Relaxed structures from a DFT study of gaseous ZrOF2; name: difluorooxozirconium

They can include metastable forms and fragments. An ion may have rearranged or come apart. Learned potentials proposed many of the starting structures.

The neutral form of ZrOF2 (2 F, 1 O and 1 Zr atoms, singlet), relaxed in ωB97X-D3(BJ):
4
pbc="F F F"
Zr 0.089 -0.001 -0.241
O 0.357 -1.662 0.175
F -1.783 0.436 -0.541
F 1.337 1.227 0.606

The cation of ZrOF2 (2 F, 1 O and 1 Zr atoms, charge +1, doublet), relaxed in ωB97X-D3(BJ):
4
pbc="F F F"
Zr -0.143 0.057 0.36
O 0.429 -1.755 0.039
F -1.582 0.486 -0.711
F 1.296 1.212 0.311

The anion of ZrOF2 (2 F, 1 O and 1 Zr atoms, charge -1, doublet), relaxed in ωB97X-D3(BJ):
4
pbc="F F F"
Zr 0.151 -0.133 -0.343
O 0.196 -1.627 0.614
F -1.711 0.497 -0.66
F 1.364 1.264 0.389
